Relaxed structures from a DFT study of Fe on Ga's site at the As core of the 90° Shockley partial in GaAs (F-43m)

They can include metastable forms and reference structures, such as a clean host or a free molecule. Learned potentials proposed many of the starting structures, and made any amorphous part.

The defect in the dipole's cell (As288FeGa287, charge -2, net moment 5 μB), relaxed in r2SCAN:
576
Lattice="19.6274 -19.6999 0.0151 21.968 19.6999 -0.0305 0 0 16.0337" pbc="T T T"
As 20.428 -16.832 0.022
Ga 22.717 -16.007 0.017
As 22.618 -13.551 0.01
As 15.679 -13.534 0.02
Ga 17.997 -12.715 0.017
As 10.984 -10.25 0.022
As 17.969 -10.252 0.01
Ga 20.287 -9.438 0.005
As 20.322 -6.978 0.003
Ga 29.464 -6.258 0.004
Ga 8.594 -6.119 0.019
As 8.501 -3.663 0.021
As 36.168 -3.73 0.042
Ga 3.804 -2.871 0.021
Ga 18.192 -2.868 -0.004
As 18.54 -0.424 -0.005
As 38.116 -0.424 0.016
Ga 1.103 0.408 0.036
As 35.43 2.841 0.028
As 21.154 2.868 -0.01
Ga 23.493 3.695 -0.011
Ga 37.738 3.7 0.005
Ga 16.648 3.752 -0.006
As 30.621 6.083 0.016
As 16.714 6.187 -0.001
As 23.594 6.153 -0.008
Ga 19.008 6.995 -0.008
Ga 25.93 6.959 -0.002
Ga 32.95 6.957 0.007
As 19.021 9.443 -0.001
As 25.953 9.424 -0.004
Ga 14.423 10.224 0.016
Ga 28.279 10.25 0.008
Ga 21.32 10.265 -0.008
As 21.274 12.719 -0.006
As 28.247 12.717 -0.004
Ga 16.652 13.523 0.009
Ga 23.578 13.539 -0.009
As 23.467 15.994 -0.012
Ga 18.804 16.821 0.003
Ga 31.754 -3.02 0.089
As 3.447 -0.421 0.086
Ga 7.91 0.393 0.061
Ga 35.747 0.364 0.101
Ga 30.645 3.581 0.08
As 14.382 12.661 0.055
As 31.731 -0.62 0.255
Ga 13.89 0.617 0.266
Ga 11.647 0.607 1.302
Ga 12.177 -6.051 1.944
As 12.24 -3.568 1.852
Ga 24.348 0.409 1.925
As 10.974 2.929 1.894
Ga 8.705 7.008 1.942
As 16.976 -16.82 2.029
Ga 19.276 -15.993 2.026
As 19.169 -13.538 2.018
As 26.047 -13.512 1.987
Ga 14.484 -12.726 2.026
Ga 21.472 -12.722 2.012
As 21.436 -10.266 2.007
As 28.306 -10.263 1.981
As 14.475 -10.247 2.013
Ga 30.617 -9.502 1.994
Ga 9.82 -9.393 2.031
Ga 16.806 -9.425 2.016
Ga 23.736 -9.441 2.004
As 30.599 -7.081 1.996
As 16.843 -6.959 2.018
As 23.762 -6.991 2.001
As 9.828 -6.899 2.018
Ga 26.067 -6.184 1.993
Ga 19.179 -6.15 2.009
As 5.022 -3.675 2.032
As 19.308 -3.691 2.011
As 26.159 -3.736 1.988
Ga 21.647 -2.86 1.993
Ga 28.456 -2.919 1.991
Ga 14.684 -2.809 1.976
Ga 35.033 -2.832 2.041
As 28.974 -0.524 1.98
As 34.468 -0.45 2.027
As 21.981 -0.413 1.979
Ga 17.504 0.41 2.024
Ga 39.265 0.419 1.994
As 4.238 2.866 2.006
As 17.724 2.868 1.997
As 24.661 2.859 1.978
Ga 27.051 3.638 1.985
Ga 34.173 3.613 2.033
Ga 6.493 3.748 1.963
Ga 20.029 3.697 1.996
Ga 13.217 3.82 1.964
As 27.107 6.117 1.992
As 34.129 6.107 2.006
As 13.274 6.237 1.994
As 20.133 6.154 1.995
Ga 29.459 6.92 2.029
Ga 15.576 6.992 2.001
Ga 22.445 6.982 1.995
As 15.578 9.427 2.012
As 22.474 9.441 1.997
As 29.47 9.417 2.01
Ga 17.865 10.256 2.001
Ga 24.791 10.264 1.998
As 17.818 12.703 2.002
As 24.759 12.726 1.997
Ga 20.104 13.532 1.997
Ga 27.077 13.563 2.002
As 19.99 15.982 1.991
Ga 22.271 16.814 1.988
As 21.958 19.27 1.995
Ga 32.862 -6.216 2.08
Ga 7.342 -2.796 2.067
As 15.213 -0.4 2.056
Ga 4.647 0.418 2.073
As 31.823 2.724 2.076
As 32.805 -3.783 2.151
As 7.032 -0.342 2.206
Fe 31.403 0.304 2.403
As 11.757 -0.362 3.632
Ga 11.19 -2.751 3.913
Ga 27.706 0.342 3.86
Ga 35.808 0.391 3.879
Ga 9.861 3.798 3.923
As 9.85 6.229 3.938
As 20.437 -16.828 4.029
Ga 22.728 -16.002 4.028
As 15.689 -13.535 4.024
As 22.619 -13.55 4.017
Ga 18.004 -12.715 4.022
Ga 24.91 -12.727 4.007
As 10.983 -10.26 4.031
As 17.974 -10.256 4.016
As 24.866 -10.281 4.004
Ga 27.161 -9.48 3.991
Ga 13.305 -9.386 4.009
Ga 20.291 -9.441 4.012
As 20.326 -6.984 4.008
As 27.158 -7.05 3.997
As 13.322 -6.896 3.985
Ga 29.466 -6.322 4
Ga 22.639 -6.156 4.002
Ga 15.679 -6.108 4.02
Ga 8.671 -6.004 4.029
As 29.454 -3.917 3.982
As 22.758 -3.703 3.996
As 36.208 -3.735 4.005
As 15.777 -3.642 4.028
As 8.697 -3.496 4.034
Ga 3.778 -2.882 4.024
Ga 25.076 -2.881 3.984
Ga 18.16 -2.849 4.012
As 3.443 -0.426 4.026
As 25.374 -0.434 3.96
As 38.166 -0.42 3.993
Ga 1.122 0.414 4.01
Ga 14.057 0.394 4.043
Ga 20.874 0.417 4.011
As 28.19 2.786 4.002
As 14.29 2.868 3.952
As 21.165 2.869 3.994
As 35.447 2.852 4.014
As 7.577 2.994 3.992
Ga 16.586 3.684 3.994
Ga 23.505 3.692 3.981
Ga 37.753 3.704 4
As 16.685 6.14 4.001
As 23.606 6.157 3.991
Ga 32.947 6.943 4.01
Ga 12.141 7.018 3.997
Ga 18.985 6.966 3.998
Ga 25.942 6.973 3.989
As 12.131 9.443 4
As 19.008 9.419 3.999
As 25.975 9.447 3.996
Ga 14.432 10.224 4.016
Ga 21.308 10.251 4
Ga 28.307 10.291 4.003
As 14.404 12.655 4.035
As 21.265 12.706 3.999
As 28.306 12.778 3.999
Ga 16.672 13.52 4.007
Ga 23.568 13.528 3.998
As 23.45 15.983 3.994
Ga 18.838 16.825 3.995
As 18.523 -0.407 4.068
Ga 30.635 3.539 4.061
As 30.618 6.056 4.05
Ga 31.656 -2.994 4.197
Ga 8.071 0.604 4.292
As 31.181 -0.6 4.702
Ga 10.31 0.596 5.328
As 28.875 -0.627 5.766
As 34.846 -0.457 5.946
As 10.945 2.919 5.904
As 16.97 -16.823 6.039
Ga 19.274 -15.998 6.037
As 19.167 -13.541 6.029
As 26.047 -13.509 6.024
Ga 14.508 -12.706 6.024
Ga 21.472 -12.725 6.024
As 21.433 -10.269 6.018
As 28.311 -10.263 5.995
As 14.485 -10.235 6.01
Ga 30.613 -9.48 6.02
Ga 9.818 -9.395 6.03
Ga 16.815 -9.425 6.017
Ga 23.734 -9.445 6.007
As 30.608 -7.054 6.023
As 16.851 -6.965 6.01
As 23.755 -6.997 6.008
As 9.825 -6.902 6.031
Ga 19.184 -6.153 6.01
Ga 26.061 -6.202 6.001
Ga 12.172 -6.052 6.009
As 26.129 -3.76 5.999
As 4.996 -3.705 6.02
As 19.312 -3.698 6.004
As 12.226 -3.564 6.007
Ga 28.431 -3.018 5.967
Ga 21.649 -2.867 6
Ga 35.087 -2.918 6.013
Ga 7.302 -2.815 6.018
As 21.986 -0.42 6.004
Ga 24.309 0.427 5.97
Ga 39.299 0.422 5.985
As 4.234 2.872 6.021
As 17.703 2.864 6.004
As 24.639 2.873 5.992
Ga 13.237 3.711 5.966
Ga 20.023 3.686 5.995
Ga 27.011 3.674 5.967
Ga 34.253 3.674 6.032
Ga 6.499 3.751 6.021
As 20.128 6.147 6.001
As 27.091 6.143 5.999
As 34.159 6.145 6.015
As 13.261 6.16 5.983
Ga 29.439 6.949 6.02
Ga 8.712 7 5.959
Ga 15.557 6.967 6.003
Ga 22.443 6.97 5.995
As 15.571 9.41 6.015
As 22.47 9.43 6.002
As 29.462 9.435 6.013
Ga 17.865 10.234 6.002
Ga 24.788 10.248 6
As 17.827 12.68 5.998
As 24.749 12.709 6
Ga 20.11 13.528 6.005
Ga 27.064 13.54 5.997
As 20.001 15.982 5.999
Ga 22.283 16.819 6.003
As 22.011 19.282 6.005
Ga 32.903 -6.273 6.066
As 32.872 -3.846 6.116
Ga 14.639 -2.781 6.054
As 6.75 -0.405 6.098
Ga 4.469 0.408 6.064
Ga 17.328 0.419 6.066
As 31.934 2.79 6.122
As 14.934 -0.332 6.194
Ga 32.581 0.387 6.408
As 10.198 -0.39 7.639
Ga 27.875 0.397 7.845
Ga 10.811 -2.777 7.915
As 25.482 -0.425 7.924
Ga 35.93 0.375 7.934
Ga 9.876 3.766 7.924
As 20.437 -16.829 8.043
Ga 22.725 -16.001 8.037
As 15.681 -13.534 8.035
As 22.627 -13.542 8.028
Ga 18 -12.714 8.034
Ga 24.908 -12.683 8.016
As 10.981 -10.256 8.039
As 17.968 -10.252 8.027
As 24.88 -10.24 8.013
Ga 13.312 -9.418 8.017
Ga 20.288 -9.437 8.022
Ga 27.185 -9.44 7.998
As 20.321 -6.978 8.02
As 27.202 -6.995 8.005
As 13.352 -6.944 7.992
Ga 22.639 -6.155 8.012
Ga 29.509 -6.205 8.02
Ga 8.592 -6.118 8.036
Ga 15.7 -6.14 8.017
As 29.564 -3.753 8.006
As 36.224 -3.789 8.006
As 8.499 -3.661 8.038
As 15.828 -3.684 8.01
As 22.758 -3.696 8.008
Ga 3.807 -2.874 8.041
Ga 18.188 -2.868 8.012
Ga 25.079 -2.867 7.992
As 18.537 -0.424 8.011
As 38.237 -0.437 8.004
Ga 20.861 0.42 7.992
As 28.194 2.839 7.962
As 35.453 2.82 8.033
As 7.632 2.874 8.002
As 21.152 2.87 8.004
As 14.366 2.997 8.002
Ga 23.49 3.698 7.995
Ga 37.758 3.704 8.022
Ga 16.648 3.752 8.008
As 30.607 6.094 8.028
As 9.844 6.199 7.957
As 16.714 6.188 8.009
As 23.591 6.155 8.006
Ga 32.943 6.95 8.014
Ga 12.142 6.976 7.985
Ga 19.009 6.994 8.007
Ga 25.926 6.961 8.006
As 12.136 9.405 7.992
As 19.021 9.442 8.012
As 25.951 9.426 8.011
Ga 14.432 10.205 8.025
Ga 21.322 10.261 8.008
Ga 28.277 10.251 8.018
As 21.277 12.714 8.011
As 28.245 12.718 8.01
Ga 16.685 13.473 8.005
Ga 23.581 13.535 8.009
As 23.47 15.99 8.008
Ga 18.846 16.798 8.009
As 3.462 -0.421 8.113
Ga 1.128 0.412 8.069
Ga 7.906 0.393 8.08
Ga 30.605 3.602 8.055
As 14.404 12.639 8.058
Ga 31.88 -3.024 8.179
Ga 13.892 0.616 8.283
As 32.446 -0.642 8.692
Ga 11.647 0.606 9.318
As 34.706 -0.614 9.811
As 12.239 -3.568 9.869
As 28.749 -0.478 9.915
Ga 24.331 0.418 9.942
As 10.975 2.927 9.909
As 16.985 -16.821 10.047
Ga 19.286 -15.991 10.047
As 19.171 -13.537 10.035
As 26.047 -13.513 10.005
Ga 14.469 -12.751 10.039
Ga 21.475 -12.719 10.029
As 14.464 -10.265 10.029
As 21.439 -10.264 10.023
As 28.306 -10.266 9.998
Ga 30.616 -9.516 10.007
Ga 9.818 -9.392 10.046
Ga 16.798 -9.437 10.033
Ga 23.74 -9.437 10.019
As 30.604 -7.093 10.009
As 16.837 -6.967 10.035
As 23.766 -6.985 10.014
As 9.827 -6.899 10.035
Ga 19.173 -6.154 10.025
Ga 26.073 -6.177 10.005
Ga 12.176 -6.051 9.961
As 19.301 -3.694 10.028
As 26.162 -3.722 9.997
Ga 35.106 -3.031 10.029
Ga 21.639 -2.86 10.01
Ga 28.47 -2.937 10.001
Ga 14.684 -2.809 9.994
As 21.971 -0.412 9.997
Ga 17.507 0.412 10.044
Ga 39.275 0.424 10.024
As 4.24 2.866 10.026
As 17.725 2.87 10.014
As 24.647 2.866 9.994
Ga 34.154 3.557 10.026
Ga 6.494 3.747 9.981
Ga 20.031 3.699 10.015
Ga 27.028 3.651 9.999
Ga 13.218 3.816 9.98
As 27.097 6.126 10.008
As 34.101 6.066 10.014
As 13.275 6.233 10.01
As 20.132 6.157 10.015
Ga 29.444 6.936 10.039
Ga 8.705 7.005 9.958
Ga 15.58 6.983 10.016
Ga 22.446 6.98 10.014
As 15.583 9.415 10.027
As 22.473 9.44 10.017
As 29.465 9.427 10.023
Ga 17.87 10.246 10.021
Ga 24.791 10.26 10.017
As 17.825 12.692 10.026
As 24.758 12.723 10.018
Ga 20.111 13.522 10.018
Ga 27.076 13.561 10.021
As 19.998 15.974 10.016
Ga 22.278 16.81 10.012
As 21.963 19.268 10.024
Ga 32.892 -6.317 10.105
As 5.021 -3.677 10.053
Ga 7.341 -2.797 10.087
As 15.215 -0.4 10.074
Ga 4.648 0.417 10.102
As 31.703 2.761 10.114
As 32.86 -3.895 10.198
As 7.032 -0.343 10.229
Ga 31.003 0.379 10.353
As 11.758 -0.362 11.649
Ga 11.191 -2.751 11.93
Ga 27.669 0.374 11.923
Ga 9.862 3.794 11.94
Ga 22.729 -16.003 12.047
As 22.617 -13.552 12.034
As 15.675 -13.548 12.04
Ga 17.996 -12.725 12.037
Ga 24.908 -12.729 12.024
As 10.982 -10.264 12.043
As 17.969 -10.264 12.031
As 24.862 -10.283 12.02
Ga 27.158 -9.485 12.007
Ga 13.303 -9.39 12.025
Ga 20.287 -9.445 12.027
As 27.152 -7.054 12.01
As 20.323 -6.987 12.023
As 13.322 -6.899 12.001
Ga 29.462 -6.343 12.01
Ga 22.636 -6.157 12.016
Ga 15.678 -6.11 12.037
Ga 8.672 -6.005 12.046
As 29.452 -3.933 11.988
As 22.755 -3.702 12.009
As 15.777 -3.643 12.045
Ga 3.776 -2.884 12.047
Ga 25.072 -2.881 11.999
Ga 18.161 -2.849 12.031
As 25.354 -0.429 11.982
As 38.076 -0.433 11.967
Ga 1.106 0.411 12.046
Ga 20.881 0.417 12.038
Ga 35.693 0.402 11.973
As 28.162 2.81 12.027
As 14.291 2.869 11.969
As 21.167 2.87 12.015
As 35.415 2.851 12.023
As 7.578 2.991 12.009
Ga 16.588 3.685 12.013
Ga 23.507 3.692 12.01
Ga 37.748 3.69 12.01
As 16.685 6.14 12.022
As 9.849 6.224 11.953
As 23.606 6.156 12.013
Ga 32.944 6.939 12.026
Ga 12.14 7.01 12.012
Ga 18.984 6.968 12.02
Ga 25.942 6.969 12.017
As 12.13 9.433 12.014
As 19.006 9.422 12.027
As 25.975 9.444 12.017
Ga 14.44 10.188 12.04
Ga 21.307 10.25 12.023
Ga 28.305 10.291 12.024
As 21.263 12.706 12.027
As 28.306 12.778 12.018
Ga 16.678 13.493 12.039
Ga 23.566 13.527 12.02
As 23.446 15.982 12.021
Ga 18.835 16.813 12.016
As 20.438 -16.831 12.051
As 36.215 -3.759 12.068
As 8.698 -3.497 12.052
As 3.432 -0.428 12.052
As 18.528 -0.406 12.089
Ga 14.058 0.395 12.061
Ga 30.58 3.608 12.116
As 30.6 6.096 12.069
As 14.418 12.61 12.074
Ga 31.672 -3.066 12.183
Ga 8.074 0.602 12.311
As 31.149 -0.661 12.596
Ga 10.313 0.596 13.346
As 28.901 -0.638 13.77
As 10.946 2.919 13.922
As 19.157 -13.548 14.045
As 26.044 -13.513 14.041
Ga 14.507 -12.706 14.045
Ga 21.464 -12.731 14.039
As 21.427 -10.274 14.033
As 28.305 -10.273 14.01
As 14.485 -10.235 14.026
Ga 30.607 -9.493 14.032
Ga 9.82 -9.396 14.048
Ga 16.815 -9.426 14.034
Ga 23.729 -9.45 14.022
As 30.592 -7.072 14.038
As 16.853 -6.965 14.026
As 23.749 -7 14.021
As 9.827 -6.903 14.047
Ga 19.186 -6.154 14.027
Ga 26.054 -6.206 14.015
Ga 12.173 -6.052 14.025
As 26.121 -3.76 14.008
As 4.997 -3.706 14.039
As 19.317 -3.698 14.02
As 12.227 -3.564 14.023
Ga 28.428 -3.04 13.981
Ga 21.655 -2.867 14.02
Ga 7.303 -2.816 14.035
As 34.766 -0.46 14.03
As 22.001 -0.421 14.03
Ga 24.332 0.421 14.022
Ga 39.189 0.409 14.018
As 4.235 2.87 14.038
As 17.703 2.865 14.023
As 24.643 2.869 14.022
Ga 6.499 3.748 14.038
Ga 13.237 3.712 13.983
Ga 20.024 3.686 14.016
Ga 27.015 3.664 14.028
As 20.129 6.147 14.021
As 27.094 6.135 14.028
As 13.261 6.161 14.002
As 34.157 6.151 14.031
Ga 8.709 6.993 13.974
Ga 15.558 6.964 14.028
Ga 22.444 6.969 14.018
As 15.571 9.405 14.049
As 22.471 9.429 14.022
As 29.462 9.44 14.035
Ga 17.86 10.243 14.032
Ga 24.789 10.247 14.021
As 17.816 12.693 14.047
As 24.75 12.708 14.02
Ga 20.1 13.537 14.029
Ga 27.065 13.539 14.016
As 19.983 15.993 14.033
Ga 22.268 16.824 14.025
As 21.938 19.281 14.017
As 16.951 -16.827 14.055
Ga 19.262 -16.006 14.051
Ga 32.887 -6.296 14.079
As 32.842 -3.877 14.128
Ga 35.043 -2.92 14.057
Ga 14.64 -2.78 14.072
As 6.751 -0.406 14.115
Ga 4.47 0.406 14.082
Ga 17.329 0.419 14.084
As 31.911 2.823 14.105
Ga 34.233 3.683 14.062
Ga 29.438 6.957 14.06
As 14.934 -0.331 14.212
Ga 32.489 0.418 14.276
As 10.2 -0.39 15.656
Ga 10.812 -2.777 15.931
Ga 9.876 3.768 15.941
Ga 24.899 -12.695 16.032
As 24.864 -10.257 16.029
Ga 27.165 -9.465 16.014
Ga 13.316 -9.414 16.034
As 27.166 -7.031 16.021
As 13.354 -6.94 16.008
Ga 22.64 -6.156 16.03
Ga 15.703 -6.138 16.033
As 29.484 -3.837 16.023
As 15.832 -3.682 16.026
As 22.765 -3.697 16.026
Ga 25.089 -2.867 16.019
As 25.54 -0.435 15.959
Ga 27.983 0.344 15.986
Ga 20.865 0.417 16.012
As 28.232 2.809 15.999
As 7.633 2.874 16.018
As 14.365 2.999 16.02
As 9.843 6.201 15.974
Ga 12.141 6.981 16.003
As 12.131 9.41 16.012
